Relaxed structures from a DFT study of the solute Mn on the (111) surface of Cu (Fm-3m); unreconstructed, with the B step (close-packed, with a triangular microfacet), on the vicinal (332) surface with terraces 11.7 Å wide, one Mn per 7.6 Å of step

They can include metastable forms, forms that only their symmetry keeps from distorting, and reference structures, such as a clean host or a free molecule. Many lattices were held, and may come from another functional.

A slab (80 Cu and 1 Mn atoms, net moment 4.2 μB), relaxed in PBEsol with the first 39 atoms held:
81
Lattice="7.5721 0 0 0 11.8387 0 0 0 23.9" pbc="T T F"
Cu 1.262 7.534 5.503
Cu 3.786 7.534 5.503
Cu 6.31 7.534 5.503
Cu 0 9.686 5.884
Cu 2.524 9.686 5.884
Cu 5.048 9.686 5.884
Cu 1.262 0 6.264
Cu 3.786 0 6.264
Cu 6.31 0 6.264
Cu 0 2.152 6.645
Cu 2.524 2.152 6.645
Cu 5.048 2.152 6.645
Cu 1.262 4.305 7.025
Cu 3.786 4.305 7.025
Cu 6.31 4.305 7.025
Cu 0 6.457 7.406
Cu 2.524 6.457 7.406
Cu 5.048 6.457 7.406
Cu 1.262 8.61 7.786
Cu 3.786 8.61 7.786
Cu 6.31 8.61 7.786
Cu 0 10.762 8.167
Cu 2.524 10.762 8.167
Cu 5.048 10.762 8.167
Cu 1.262 1.076 8.547
Cu 3.786 1.076 8.547
Cu 6.31 1.076 8.547
Cu 0 3.229 8.928
Cu 2.524 3.229 8.928
Cu 5.048 3.229 8.928
Cu 1.262 5.381 9.308
Cu 3.786 5.381 9.308
Cu 6.31 5.381 9.308
Cu 0 7.534 9.689
Cu 2.524 7.534 9.689
Cu 5.048 7.534 9.689
Cu 1.262 9.686 10.069
Cu 3.786 9.686 10.069
Cu 6.31 9.686 10.069
Cu 0 -0.001 10.435
Cu 2.523 0.001 10.433
Cu 5.049 0.001 10.433
Cu 1.262 2.155 10.806
Cu 3.786 2.158 10.804
Cu 6.31 2.155 10.806
Cu 0 4.314 11.185
Cu 2.524 4.315 11.185
Cu 5.049 4.315 11.185
Cu 1.262 6.451 11.58
Cu 3.786 6.454 11.585
Cu 6.31 6.451 11.58
Cu 0 8.599 11.973
Cu 2.523 8.597 11.963
Cu 5.049 8.597 11.963
Cu 1.258 10.75 12.334
Cu 6.314 10.75 12.334
Cu 3.786 10.759 12.317
Cu 0 1.074 12.692
Cu 2.525 1.076 12.687
Cu 5.047 1.076 12.687
Cu 1.263 3.248 13.05
Cu 3.786 3.242 13.051
Cu 6.309 3.248 13.05
Cu 0 5.442 13.506
Cu 2.53 5.435 13.504
Cu 5.042 5.435 13.504
Cu 1.277 7.544 13.875
Cu 6.295 7.544 13.875
Cu 3.786 7.563 13.884
Cu 2.538 9.701 14.226
Cu 5.034 9.701 14.226
Mn 0 9.678 14.362
Cu 1.276 0.019 14.585
Cu 6.296 0.019 14.585
Cu 3.786 11.837 14.582
Cu 0 2.13 14.941
Cu 2.53 2.136 14.94
Cu 5.042 2.136 14.94
Cu 1.263 4.241 15.244
Cu 6.309 4.241 15.244
Cu 3.786 4.244 15.251

A slab (80 Cu and 1 Mn atoms, net moment 3.8 μB), relaxed in PBEsol with the first 39 atoms held:
81
Lattice="7.5721 0 0 0 11.8387 0 0 0 23.9" pbc="T T F"
Cu 1.262 7.534 5.503
Cu 3.786 7.534 5.503
Cu 6.31 7.534 5.503
Cu 0 9.686 5.884
Cu 2.524 9.686 5.884
Cu 5.048 9.686 5.884
Cu 1.262 0 6.264
Cu 3.786 0 6.264
Cu 6.31 0 6.264
Cu 0 2.152 6.645
Cu 2.524 2.152 6.645
Cu 5.048 2.152 6.645
Cu 1.262 4.305 7.025
Cu 3.786 4.305 7.025
Cu 6.31 4.305 7.025
Cu 0 6.457 7.406
Cu 2.524 6.457 7.406
Cu 5.048 6.457 7.406
Cu 1.262 8.61 7.786
Cu 3.786 8.61 7.786
Cu 6.31 8.61 7.786
Cu 0 10.762 8.167
Cu 2.524 10.762 8.167
Cu 5.048 10.762 8.167
Cu 1.262 1.076 8.547
Cu 3.786 1.076 8.547
Cu 6.31 1.076 8.547
Cu 0 3.229 8.928
Cu 2.524 3.229 8.928
Cu 5.048 3.229 8.928
Cu 1.262 5.381 9.308
Cu 3.786 5.381 9.308
Cu 6.31 5.381 9.308
Cu 0 7.534 9.689
Cu 2.524 7.534 9.689
Cu 5.048 7.534 9.689
Cu 1.262 9.686 10.069
Cu 3.786 9.686 10.069
Cu 6.31 9.686 10.069
Cu 0 11.837 10.435
Cu 2.523 11.836 10.434
Cu 5.049 11.836 10.434
Cu 1.263 2.155 10.805
Cu 3.786 2.156 10.804
Cu 6.309 2.155 10.805
Cu 0 4.315 11.19
Cu 2.523 4.318 11.191
Cu 5.049 4.318 11.191
Cu 1.27 6.459 11.578
Cu 3.786 6.456 11.587
Cu 6.302 6.459 11.578
Cu 0 8.594 11.965
Cu 2.526 8.6 11.96
Cu 5.046 8.6 11.96
Cu 1.262 10.753 12.326
Cu 3.786 10.752 12.325
Cu 6.31 10.753 12.326
Cu 0 1.075 12.691
Cu 2.526 1.069 12.688
Cu 5.046 1.069 12.688
Cu 1.272 3.238 13.059
Cu 3.786 3.246 13.05
Cu 6.3 3.238 13.059
Mn 0 5.448 13.537
Cu 2.529 5.451 13.524
Cu 5.043 5.451 13.524
Cu 1.273 7.594 13.884
Cu 3.786 7.577 13.884
Cu 6.299 7.594 13.884
Cu 0 9.711 14.227
Cu 2.53 9.718 14.227
Cu 5.042 9.718 14.227
Cu 3.786 0 14.583
Cu 1.262 11.837 14.578
Cu 6.31 11.837 14.578
Cu 0 2.124 14.941
Cu 2.531 2.113 14.942
Cu 5.041 2.113 14.942
Cu 3.786 4.229 15.25
Cu 1.273 4.217 15.292
Cu 6.299 4.217 15.292

A slab (80 Cu and 1 Mn atoms, net moment 4.3 μB), relaxed in PBEsol with the first 39 atoms held:
81
Lattice="7.5721 0 0 0 11.8387 0 0 0 23.9" pbc="T T F"
Cu 1.262 7.534 5.503
Cu 3.786 7.534 5.503
Cu 6.31 7.534 5.503
Cu 0 9.686 5.884
Cu 2.524 9.686 5.884
Cu 5.048 9.686 5.884
Cu 1.262 0 6.264
Cu 3.786 0 6.264
Cu 6.31 0 6.264
Cu 0 2.152 6.645
Cu 2.524 2.152 6.645
Cu 5.048 2.152 6.645
Cu 1.262 4.305 7.025
Cu 3.786 4.305 7.025
Cu 6.31 4.305 7.025
Cu 0 6.457 7.406
Cu 2.524 6.457 7.406
Cu 5.048 6.457 7.406
Cu 1.262 8.61 7.786
Cu 3.786 8.61 7.786
Cu 6.31 8.61 7.786
Cu 0 10.762 8.167
Cu 2.524 10.762 8.167
Cu 5.048 10.762 8.167
Cu 1.262 1.076 8.547
Cu 3.786 1.076 8.547
Cu 6.31 1.076 8.547
Cu 0 3.229 8.928
Cu 2.524 3.229 8.928
Cu 5.048 3.229 8.928
Cu 1.262 5.381 9.308
Cu 3.786 5.381 9.308
Cu 6.31 5.381 9.308
Cu 0 7.534 9.689
Cu 2.524 7.534 9.689
Cu 5.048 7.534 9.689
Cu 1.262 9.686 10.069
Cu 3.786 9.686 10.069
Cu 6.31 9.686 10.069
Cu 0.001 -0.001 10.436
Cu 2.523 -0.001 10.436
Cu 5.048 -0.001 10.436
Cu 1.262 2.157 10.806
Cu 3.786 2.155 10.805
Cu 6.31 2.155 10.805
Cu 0.001 4.317 11.187
Cu 2.523 4.317 11.187
Cu 5.048 4.317 11.185
Cu 1.262 6.452 11.583
Cu 3.787 6.457 11.578
Cu 6.309 6.457 11.578
Cu 0.001 8.594 11.963
Cu 2.523 8.594 11.963
Cu 5.048 8.595 11.965
Cu 1.262 10.753 12.326
Cu 3.785 10.754 12.326
Cu 6.311 10.754 12.326
Cu 0.001 1.077 12.692
Cu 2.523 1.077 12.692
Cu 5.048 1.076 12.694
Cu 3.786 3.246 13.046
Cu 6.31 3.246 13.046
Cu 1.262 3.26 13.067
Cu 2.529 5.446 13.508
Cu 7.567 5.446 13.508
Cu 5.048 5.453 13.498
Cu 1.262 7.56 13.888
Cu 3.784 7.567 13.88
Cu 6.312 7.567 13.88
Cu 0.001 9.703 14.223
Cu 2.523 9.703 14.223
Cu 5.048 9.698 14.224
Cu 1.262 11.836 14.58
Cu 3.789 11.827 14.579
Cu 6.307 11.827 14.579
Cu 2.526 2.125 14.945
Cu 5.048 2.11 14.947
Cu 7.57 2.125 14.945
Cu 3.811 4.231 15.24
Cu 6.285 4.231 15.24
Mn 1.262 4.308 15.377

A slab (81 Cu and 1 Mn atoms, net moment 4.5 μB), relaxed in PBEsol with the first 39 atoms held:
82
Lattice="7.5721 0 0 0 11.8387 0 0 0 23.9" pbc="T T F"
Cu 1.262 7.534 5.503
Cu 3.786 7.534 5.503
Cu 6.31 7.534 5.503
Cu 0 9.686 5.884
Cu 2.524 9.686 5.884
Cu 5.048 9.686 5.884
Cu 1.262 0 6.264
Cu 3.786 0 6.264
Cu 6.31 0 6.264
Cu 0 2.152 6.645
Cu 2.524 2.152 6.645
Cu 5.048 2.152 6.645
Cu 1.262 4.305 7.025
Cu 3.786 4.305 7.025
Cu 6.31 4.305 7.025
Cu 0 6.457 7.406
Cu 2.524 6.457 7.406
Cu 5.048 6.457 7.406
Cu 1.262 8.61 7.786
Cu 3.786 8.61 7.786
Cu 6.31 8.61 7.786
Cu 0 10.762 8.167
Cu 2.524 10.762 8.167
Cu 5.048 10.762 8.167
Cu 1.262 1.076 8.547
Cu 3.786 1.076 8.547
Cu 6.31 1.076 8.547
Cu 0 3.229 8.928
Cu 2.524 3.229 8.928
Cu 5.048 3.229 8.928
Cu 1.262 5.381 9.308
Cu 3.786 5.381 9.308
Cu 6.31 5.381 9.308
Cu 0 7.534 9.689
Cu 2.524 7.534 9.689
Cu 5.048 7.534 9.689
Cu 1.262 9.686 10.069
Cu 3.786 9.686 10.069
Cu 6.31 9.686 10.069
Cu -0.001 11.835 10.443
Cu 2.524 11.835 10.441
Cu 5.049 11.835 10.443
Cu 1.261 2.151 10.805
Cu 3.787 2.151 10.805
Cu 6.31 2.159 10.815
Cu -0.001 4.319 11.195
Cu 2.524 4.307 11.181
Cu 5.049 4.319 11.195
Cu 1.257 6.458 11.574
Cu 3.792 6.458 11.574
Cu 6.31 6.454 11.6
Cu 2.524 8.603 11.941
Cu 5.053 8.603 11.956
Cu 7.567 8.603 11.956
Cu 1.266 10.744 12.34
Cu 3.782 10.744 12.34
Cu 6.31 10.753 12.336
Cu 0 1.073 12.698
Cu 2.524 1.068 12.698
Cu 5.049 1.073 12.698
Cu 1.259 3.235 13.054
Cu 3.789 3.235 13.054
Cu 6.31 3.257 13.068
Cu 2.524 5.412 13.441
Cu 0.002 5.451 13.538
Cu 5.046 5.451 13.538
Cu 1.252 7.595 13.858
Cu 3.797 7.595 13.858
Cu 6.31 7.581 13.884
Cu 5.05 9.71 14.242
Cu 7.57 9.71 14.242
Cu 2.524 9.687 14.269
Cu 1.261 11.834 14.59
Cu 3.787 11.834 14.59
Cu 6.31 11.836 14.59
Cu 0.002 2.129 14.944
Cu 2.524 2.117 14.944
Cu 5.046 2.129 14.944
Cu 1.277 4.24 15.287
Cu 3.771 4.24 15.287
Cu 6.31 4.237 15.275
Mn 2.524 6.454 15.671

A slab (81 Cu and 1 Mn atoms, net moment 4.6 μB), relaxed in PBEsol with the first 39 atoms held:
82
Lattice="7.5721 0 0 0 11.8387 0 0 0 23.9" pbc="T T F"
Cu 1.262 7.534 5.503
Cu 3.786 7.534 5.503
Cu 6.31 7.534 5.503
Cu 0 9.686 5.884
Cu 2.524 9.686 5.884
Cu 5.048 9.686 5.884
Cu 1.262 0 6.264
Cu 3.786 0 6.264
Cu 6.31 0 6.264
Cu 0 2.152 6.645
Cu 2.524 2.152 6.645
Cu 5.048 2.152 6.645
Cu 1.262 4.305 7.025
Cu 3.786 4.305 7.025
Cu 6.31 4.305 7.025
Cu 0 6.457 7.406
Cu 2.524 6.457 7.406
Cu 5.048 6.457 7.406
Cu 1.262 8.61 7.786
Cu 3.786 8.61 7.786
Cu 6.31 8.61 7.786
Cu 0 10.762 8.167
Cu 2.524 10.762 8.167
Cu 5.048 10.762 8.167
Cu 1.262 1.076 8.547
Cu 3.786 1.076 8.547
Cu 6.31 1.076 8.547
Cu 0 3.229 8.928
Cu 2.524 3.229 8.928
Cu 5.048 3.229 8.928
Cu 1.262 5.381 9.308
Cu 3.786 5.381 9.308
Cu 6.31 5.381 9.308
Cu 0 7.534 9.689
Cu 2.524 7.534 9.689
Cu 5.048 7.534 9.689
Cu 1.262 9.686 10.069
Cu 3.786 9.686 10.069
Cu 6.31 9.686 10.069
Cu 2.527 0.007 10.424
Cu 5.048 0.006 10.435
Cu 7.569 0.007 10.424
Cu 1.262 2.156 10.809
Cu 3.788 2.155 10.814
Cu 6.308 2.155 10.814
Cu 0 4.316 11.189
Cu 2.524 4.316 11.189
Cu 5.048 4.315 11.188
Cu 1.262 6.455 11.599
Cu 3.786 6.452 11.586
Cu 6.31 6.452 11.586
Cu 0.004 8.59 11.957
Cu 2.52 8.59 11.957
Cu 5.048 8.597 11.97
Cu 1.262 10.764 12.286
Cu 3.79 10.763 12.316
Cu 6.306 10.763 12.316
Cu 2.526 1.068 12.696
Cu 5.048 1.065 12.718
Cu 7.57 1.068 12.696
Cu 1.262 3.24 13.054
Cu 3.785 3.243 13.054
Cu 6.311 3.243 13.054
Cu 0.004 5.447 13.513
Cu 2.52 5.447 13.513
Cu 5.048 5.437 13.506
Cu 1.262 7.586 13.945
Cu 3.789 7.553 13.883
Cu 6.307 7.553 13.883
Cu 2.567 9.693 14.178
Cu 5.048 9.697 14.233
Cu 7.53 9.693 14.178
Cu 1.262 0.011 14.595
Cu 3.777 11.821 14.623
Cu 6.319 11.821 14.623
Cu 2.525 2.126 14.946
Cu 5.048 2.118 14.948
Cu 7.571 2.126 14.946
Cu 1.262 4.238 15.249
Cu 3.788 4.236 15.247
Cu 6.308 4.236 15.247
Mn 1.262 9.956 16.178

A slab (81 Cu and 1 Mn atoms, net moment 4.7 μB), relaxed in PBEsol with the first 39 atoms held:
82
Lattice="7.5721 0 0 0 11.8387 0 0 0 23.9" pbc="T T F"
Cu 1.262 7.534 5.503
Cu 3.786 7.534 5.503
Cu 6.31 7.534 5.503
Cu 0 9.686 5.884
Cu 2.524 9.686 5.884
Cu 5.048 9.686 5.884
Cu 1.262 0 6.264
Cu 3.786 0 6.264
Cu 6.31 0 6.264
Cu 0 2.152 6.645
Cu 2.524 2.152 6.645
Cu 5.048 2.152 6.645
Cu 1.262 4.305 7.025
Cu 3.786 4.305 7.025
Cu 6.31 4.305 7.025
Cu 0 6.457 7.406
Cu 2.524 6.457 7.406
Cu 5.048 6.457 7.406
Cu 1.262 8.61 7.786
Cu 3.786 8.61 7.786
Cu 6.31 8.61 7.786
Cu 0 10.762 8.167
Cu 2.524 10.762 8.167
Cu 5.048 10.762 8.167
Cu 1.262 1.076 8.547
Cu 3.786 1.076 8.547
Cu 6.31 1.076 8.547
Cu 0 3.229 8.928
Cu 2.524 3.229 8.928
Cu 5.048 3.229 8.928
Cu 1.262 5.381 9.308
Cu 3.786 5.381 9.308
Cu 6.31 5.381 9.308
Cu 0 7.534 9.689
Cu 2.524 7.534 9.689
Cu 5.048 7.534 9.689
Cu 1.262 9.686 10.069
Cu 3.786 9.686 10.069
Cu 6.31 9.686 10.069
Cu 0 0.003 10.419
Cu 2.528 11.837 10.435
Cu 5.044 11.837 10.435
Cu 1.265 2.158 10.803
Cu 3.786 2.161 10.804
Cu 6.307 2.158 10.803
Cu 0 4.31 11.191
Cu 2.524 4.314 11.191
Cu 5.048 4.314 11.191
Cu 1.263 6.449 11.585
Cu 6.309 6.449 11.585
Cu 3.786 6.455 11.587
Cu 0 8.589 11.95
Cu 2.522 8.6 11.977
Cu 5.05 8.6 11.977
Cu 1.263 10.758 12.307
Cu 6.309 10.758 12.307
Cu 3.786 10.747 12.357
Cu 0 1.075 12.676
Cu 2.53 1.078 12.689
Cu 5.042 1.078 12.689
Cu 1.259 3.232 13.063
Cu 3.786 3.246 13.058
Cu 6.313 3.232 13.063
Cu 0 5.431 13.507
Cu 2.523 5.438 13.51
Cu 5.049 5.438 13.51
Cu 1.262 7.553 13.884
Cu 3.786 7.568 13.883
Cu 6.31 7.553 13.884
Cu 0 9.67 14.187
Cu 2.511 9.698 14.271
Cu 5.062 9.698 14.271
Cu 1.291 0.016 14.563
Cu 6.281 0.016 14.563
Cu 3.786 11.837 14.61
Cu 0 2.095 14.991
Cu 2.528 2.129 14.954
Cu 5.044 2.129 14.954
Cu 1.259 4.233 15.251
Cu 3.786 4.244 15.253
Cu 6.313 4.233 15.251
Mn 0 10.798 16.327
